Relaxed structures: Fdd2 Ag2O3(010) on I-42d CuGaSe2(103)

3 cells of Ag2O3(010) on 1 of CuGaSe2(103), with [10-1] along [010]; the film is strained by +3.6% and −4.7% in the plane and +0.6% along its normal. The learned potential PET-MAD placed the film on the substrate, for up to three pairs of terminations. DFT then relaxed up to 6 Å on each side of the interface, with the rest of the substrate held and the rest of the film rigid, and the same atoms of each slab alone.

The interface (42 Ag, 16 Cu, 16 Ga, 63 O and 32 Se atoms), relaxed in r2SCAN+rVV10:
169
Lattice="5.5943 0 0 -2.7971 10.0444 0 0 0 60.48" pbc="T T F"
Se -1.743 9.321 7.032
Cu 2.649 0.664 7.742
Se -1.509 5.571 7.671
Cu -0.469 7.651 8.138
Ga -0.432 3.937 8.841
Se 4.246 1.71 8.939
Ga 2.873 9.735 9.143
Se 1.408 7.808 9.572
Cu 3.032 5.923 9.785
Se 1.428 4.074 10.343
Cu 2.714 2.082 10.776
Se 1.384 0.133 11.156
Ga 0.028 8.256 11.502
Se -1.431 6.341 11.882
Ga 0 4.428 12.287
Se 4.196 2.483 12.659
Cu 0 0.574 13.055
Se 1.42 8.691 13.44
Cu 2.797 6.765 13.824
Se 1.399 4.856 14.22
Ga 2.797 2.911 14.593
Se 1.377 0.984 14.977
Ga 0 9.101 15.361
Se -1.399 7.157 15.734
Cu 0 5.248 16.13
Se 4.217 3.321 16.514
Cu 0 1.394 16.898
Se 1.399 9.53 17.295
Ga 2.797 7.585 17.667
Se 1.377 5.658 18.051
Ga 2.797 3.731 18.436
Se 1.399 1.786 18.808
Cu 0 9.921 19.204
Se -1.377 7.995 19.589
Cu 0 6.068 19.973
Se 4.196 4.159 20.369
Ga 0 2.214 20.742
Se 4.174 0.287 21.126
Ga 2.797 8.405 21.51
Se 1.399 6.46 21.883
Cu 2.797 4.551 22.279
Se 1.42 2.624 22.663
Cu 2.797 0.697 23.048
Se -1.399 8.832 23.444
Ga 0 6.888 23.816
Se 4.174 4.961 24.201
Ga 0 3.034 24.585
Se 4.196 1.089 24.957
Cu 2.797 9.225 25.353
Se 1.435 7.286 25.695
Cu 2.836 5.392 26.162
Se 1.448 3.468 26.473
Ga 2.846 1.527 26.953
Se -1.412 9.64 27.256
Ga -0.033 7.643 27.581
Se -1.445 5.779 28.118
Cu 0.044 3.912 28.33
Se 4.345 1.971 28.826
Cu 2.625 9.918 29.05
Se 1.255 8.068 29.48
Ga 2.764 6.364 30.124
Se 1.445 4.401 30.18
Ga 3.129 2.865 30.794
Se -0.645 10.043 30.78
O -2.211 9.458 30.923
O 1.76 1.639 31.13
O 3.103 6.788 31.854
O 0.187 9.661 32.233
O 4.165 2.948 32.281
O 0.156 6.133 32.429
Ag 5.04 0.751 32.59
Ag 0.628 3.893 32.708
Ag 1.464 7.471 33.065
Ag -1.525 5.885 33.411
O 2.782 8.832 33.703
O 1.045 1.816 33.805
O 2.25 5.021 33.933
Ag -0.704 10.03 34.118
Ag 3.166 3.154 34.175
O 0.405 8.345 34.845
O -0.486 4.965 35
O 4.176 1.536 35.066
Ag 2.177 9.161 35.541
Ag 0.35 2.386 35.581
Ag 1.335 5.73 35.604
O -1.573 9.789 36.026
O 2.181 3.079 36.059
O 3.08 6.464 36.174
Ag 4.066 4.86 36.802
Ag -0.622 8.13 36.762
Ag 3.136 1.466 36.852
O -0.488 3.098 37.268
O 0.445 6.446 37.268
O 1.377 9.794 37.268
O 1.842 1.424 38.418
O 2.774 4.772 38.418
O -1.888 8.12 38.418
Ag 0.81 3.166 38.843
Ag 1.743 6.514 38.843
Ag 2.675 9.862 38.843
O 4.495 1.419 39.452
O -0.167 4.767 39.452
O 0.766 8.115 39.452
Ag 2.762 0.71 40.077
Ag 3.694 4.059 40.077
Ag -0.968 7.407 40.077
O 1.883 3.198 40.545
O 2.815 6.546 40.545
O -1.847 9.894 40.545
O 4.678 3.199 41.626
O 0.016 6.547 41.626
O 0.949 9.895 41.626
Ag -0.037 0.71 42.094
Ag 0.895 4.058 42.094
Ag 1.827 7.406 42.094
O 1.697 1.418 42.72
O 2.63 4.766 42.72
O -2.032 8.114 42.72
Ag 3.602 3.162 43.328
Ag -1.059 6.51 43.328
Ag -0.127 9.858 43.328
O 4.641 1.424 43.755
O -0.021 4.772 43.755
O 0.911 8.12 43.755
O 2.308 3.098 44.905
O 3.24 6.446 44.905
O -1.422 9.794 44.905
Ag 0.344 1.492 45.33
Ag 1.276 4.84 45.33
Ag 2.209 8.188 45.33
O -0.633 3.093 45.939
O 0.299 6.441 45.939
O 1.232 9.789 45.939
Ag 3.228 2.384 46.564
Ag -1.434 5.732 46.564
Ag -0.502 9.081 46.564
O 1.417 1.524 47.032
O 2.349 4.872 47.032
O 3.281 8.22 47.032
O 4.212 1.525 48.113
O -0.45 4.873 48.113
O 0.483 8.221 48.113
Ag 0.41 2.392 48.586
Ag 1.342 5.74 48.586
Ag 2.274 9.088 48.586
O 2.151 3.068 49.188
O 3.084 6.417 49.188
O -1.578 9.765 49.188
Ag 3.11 1.457 49.806
Ag 4.042 4.805 49.806
Ag -0.62 8.153 49.806
O -0.473 3.1 50.285
O 0.459 6.448 50.285
O 1.391 9.797 50.285
O 1.812 1.332 51.326
O 2.744 4.68 51.326
O -1.918 8.028 51.326
Ag 0.838 3.043 51.895
Ag 1.77 6.392 51.895
Ag 2.703 9.74 51.895
O 4.491 1.279 52.718
O -0.17 4.627 52.718
O 0.762 7.975 52.718
Ag 2.771 0.356 52.996
Ag 3.704 3.704 52.996
Ag -0.958 7.052 52.996
O 2.028 2.796 53.465
O 2.961 6.144 53.465
O -1.701 9.492 53.465

The strained slab of Fdd2 Ag2O3(010) alone (42 Ag and 63 O atoms), relaxed in r2SCAN+rVV10:
105
Lattice="5.5943 0 0 -2.7971 10.0444 0 0 0 34.56" pbc="T T F"
O 2.997 6.287 6.533
O 2.005 2.923 6.563
O -1.999 9.365 6.637
Ag 1.944 7.899 6.928
Ag 1.125 4.595 7.012
Ag -0.024 1.076 7.112
O 0.924 9.587 7.086
O 0.266 6.37 7.207
O -0.787 2.878 7.32
Ag 3.052 2.3 8.097
Ag -1.506 5.737 8.081
Ag -0.697 8.936 8.114
O 1.338 1.424 8.685
O 2.386 4.844 8.71
O 3.284 8.061 8.846
O -0.449 4.934 9.65
O 4.149 1.525 9.659
O 0.473 8.257 9.666
Ag 0.357 2.346 10.186
Ag 1.346 5.723 10.201
Ag 2.278 9.045 10.231
O 2.079 3.044 10.805
O 3.046 6.404 10.877
O -1.615 9.767 10.871
Ag 3.081 1.458 11.38
Ag 4.046 4.816 11.386
Ag -0.614 8.171 11.393
O -0.496 3.114 11.841
O 0.437 6.462 11.841
O 1.369 9.81 11.841
O 1.834 1.44 12.991
O 2.766 4.788 12.991
O -1.896 8.136 12.991
Ag 0.802 3.182 13.416
Ag 1.735 6.53 13.416
Ag 2.667 9.878 13.416
O 4.487 1.435 14.025
O -0.175 4.783 14.025
O 0.758 8.131 14.025
Ag 2.754 0.726 14.65
Ag 3.686 4.074 14.65
Ag -0.976 7.422 14.65
O 1.875 3.214 15.118
O 2.807 6.562 15.118
O -1.855 9.91 15.118
O 4.67 3.215 16.2
O 0.008 6.563 16.2
O 0.941 9.911 16.2
Ag -0.045 0.726 16.668
Ag 0.887 4.074 16.668
Ag 1.819 7.422 16.668
O 1.689 1.434 17.294
O 2.622 4.782 17.294
O -2.04 8.13 17.294
Ag 3.594 3.178 17.901
Ag -1.067 6.526 17.901
Ag -0.135 9.874 17.901
O 4.632 1.44 18.328
O -0.029 4.788 18.328
O 0.903 8.136 18.328
O 2.3 3.114 19.478
O 3.232 6.462 19.478
O -1.43 9.81 19.478
Ag 0.336 1.508 19.903
Ag 1.268 4.856 19.903
Ag 2.201 8.204 19.903
O -0.641 3.109 20.512
O 0.291 6.457 20.512
O 1.224 9.805 20.512
Ag 3.22 2.4 21.137
Ag -1.442 5.748 21.137
Ag -0.51 9.097 21.137
O 1.409 1.54 21.605
O 2.341 4.888 21.605
O 3.273 8.236 21.605
O 4.204 1.541 22.686
O -0.458 4.889 22.686
O 0.475 8.237 22.686
Ag 0.402 2.408 23.159
Ag 1.334 5.756 23.159
Ag 2.267 9.104 23.159
O 2.143 3.084 23.762
O 3.076 6.432 23.762
O -1.586 9.78 23.762
Ag 3.102 1.473 24.379
Ag 4.034 4.821 24.379
Ag -0.628 8.169 24.379
O -0.481 3.116 24.858
O 0.451 6.464 24.858
O 1.383 9.812 24.858
O 1.804 1.348 25.899
O 2.736 4.696 25.899
O -1.926 8.044 25.899
Ag 0.83 3.059 26.468
Ag 1.762 6.407 26.468
Ag 2.695 9.755 26.468
O 4.484 1.295 27.291
O -0.178 4.643 27.291
O 0.754 7.991 27.291
Ag 2.763 0.372 27.569
Ag 3.696 3.72 27.569
Ag -0.966 7.068 27.569
O 2.021 2.811 28.038
O 2.953 6.16 28.038
O -1.709 9.508 28.038

The interface (42 Ag, 16 Cu, 16 Ga, 63 O and 32 Se atoms), relaxed in r2SCAN+rVV10:
169
Lattice="5.5943 0 0 -2.7971 10.0444 0 0 0 60.48" pbc="T T F"
Se 4.053 0.865 6.788
Se 1.378 7.05 7.632
Ga 2.309 9.265 7.879
Se 1.384 3.21 8.541
Cu 2.961 1.285 8.843
Ga 2.435 5.297 8.796
Se -1.388 9.44 9.356
Cu 0.094 7.519 9.627
Se -1.287 5.599 10.202
Ga 0.019 3.526 10.497
Se 4.153 1.66 10.911
Ga 2.824 9.808 11.301
Se 1.391 7.875 11.648
Cu 2.785 5.951 12.036
Se 1.42 4.018 12.448
Cu 2.797 2.091 12.833
Se 1.399 0.182 13.229
Ga 0 8.282 13.601
Se -1.42 6.355 13.986
Ga 0 4.428 14.37
Se 4.196 2.483 14.743
Cu 0 0.574 15.139
Se 1.42 8.691 15.523
Cu 2.797 6.765 15.907
Se 1.399 4.856 16.303
Ga 2.797 2.911 16.676
Se 1.377 0.984 17.06
Ga 0 9.101 17.445
Se -1.399 7.157 17.817
Cu 0 5.248 18.213
Se 4.217 3.321 18.598
Cu 0 1.394 18.982
Se 1.399 9.53 19.378
Ga 2.797 7.585 19.751
Se 1.377 5.658 20.135
Ga 2.797 3.731 20.519
Se 1.399 1.786 20.892
Cu 0 9.921 21.288
Se -1.377 7.995 21.672
Cu 0 6.068 22.056
Se 4.196 4.159 22.453
Ga 0 2.214 22.825
Se 4.174 0.287 23.209
Ga 2.797 8.405 23.594
Se 1.399 6.46 23.966
Cu 2.797 4.551 24.362
Se 1.42 2.624 24.747
Cu 2.797 0.697 25.131
Se -1.399 8.832 25.527
Ga 0.096 6.932 25.986
Se 4.201 4.989 26.259
Ga 0.015 3.049 26.683
Se 4.262 1.038 26.949
Cu 2.759 9.089 27.451
Cu 2.671 5.494 28.015
Se 1.226 7.369 28
Se 1.449 3.489 28.554
Ga 2.906 1.567 28.872
Se -1.425 9.73 29.363
Se 3.791 5.879 30.098
Se 4.571 2.356 30.408
Ga -0.951 7.95 30.984
Cu -0.095 4.773 31.115
Cu 0.663 0.936 31.233
O 0.619 7.619 31.858
O 1.453 4.278 32.045
O 2.391 0.813 32.102
Ag 2.57 5.966 32.349
Ag 3.387 2.567 32.538
Ag 1.7 9.29 32.514
O -1.989 7.787 32.592
O -1.106 4.253 32.881
O -0.075 0.999 32.969
Ag -0.297 7.007 33.685
Ag 0.575 3.622 33.778
Ag 1.548 0.234 33.868
O 1.522 6.156 34.179
O 2.339 2.766 34.307
O 0.473 9.418 34.353
O -0.457 2.776 35.308
O -1.339 6.14 35.26
O -2.333 9.434 35.349
Ag 3.342 3.614 35.822
Ag 2.452 6.939 35.783
Ag 4.255 0.229 35.856
O 1.616 4.304 36.442
O 0.722 7.613 36.417
O 2.538 0.941 36.471
Ag 0.64 2.696 37.024
Ag -0.275 6.035 37.003
Ag -1.233 9.382 37.049
O 5.172 0.98 37.472
O 4.24 4.328 37.472
O 3.307 7.676 37.472
O 1.91 2.654 38.621
O 0.978 6.002 38.621
O 0.046 9.35 38.621
Ag 3.874 1.048 39.047
Ag 2.942 4.396 39.047
Ag 2.01 7.744 39.047
O 4.851 2.649 39.655
O 3.919 5.997 39.655
O 2.987 9.345 39.655
Ag 0.99 1.94 40.281
Ag 0.058 5.289 40.281
Ag -0.874 8.637 40.281
O 2.802 1.08 40.748
O 1.869 4.428 40.748
O 0.937 7.776 40.748
O 0.006 1.081 41.83
O -0.926 4.429 41.83
O -1.859 7.777 41.83
Ag 3.789 1.94 42.298
Ag 2.857 5.288 42.298
Ag 1.925 8.636 42.298
O 2.055 2.648 42.924
O 1.122 5.996 42.924
O 0.19 9.344 42.924
Ag 1.082 1.044 43.531
Ag 0.15 4.392 43.531
Ag -0.783 7.74 43.531
O 4.706 2.654 43.959
O 3.774 6.002 43.959
O 2.841 9.35 43.959
O 2.377 0.98 45.108
O 1.444 4.328 45.108
O 0.512 7.676 45.108
Ag 3.408 2.722 45.533
Ag 2.476 6.07 45.533
Ag 1.543 9.418 45.533
O 5.318 0.975 46.142
O 4.385 4.323 46.142
O 3.453 7.671 46.142
Ag 1.457 0.266 46.768
Ag 0.524 3.615 46.768
Ag -0.408 6.963 46.768
O 2.336 2.754 47.235
O 1.403 6.102 47.235
O 0.471 9.45 47.235
O -0.46 2.755 48.317
O -1.392 6.103 48.317
O -2.325 9.451 48.317
Ag 4.275 0.274 48.79
Ag 3.342 3.622 48.79
Ag 2.41 6.97 48.79
O 2.533 0.951 49.392
O 1.601 4.299 49.392
O 0.669 7.647 49.392
Ag 0.642 2.687 50.01
Ag -0.29 6.035 50.01
Ag -1.223 9.383 50.01
O 5.158 0.982 50.488
O 4.225 4.33 50.488
O 3.293 7.679 50.488
O 1.94 2.562 51.53
O 1.008 5.91 51.53
O 0.076 9.258 51.53
Ag 3.847 0.925 52.098
Ag 2.914 4.274 52.098
Ag 1.982 7.622 52.098
O 4.855 2.509 52.922
O 3.923 5.857 52.922
O 2.99 9.205 52.922
Ag 0.981 1.586 53.2
Ag 0.048 4.934 53.2
Ag -0.884 8.283 53.2
O 2.656 0.678 53.668
O 1.724 4.026 53.668
O 0.791 7.374 53.668
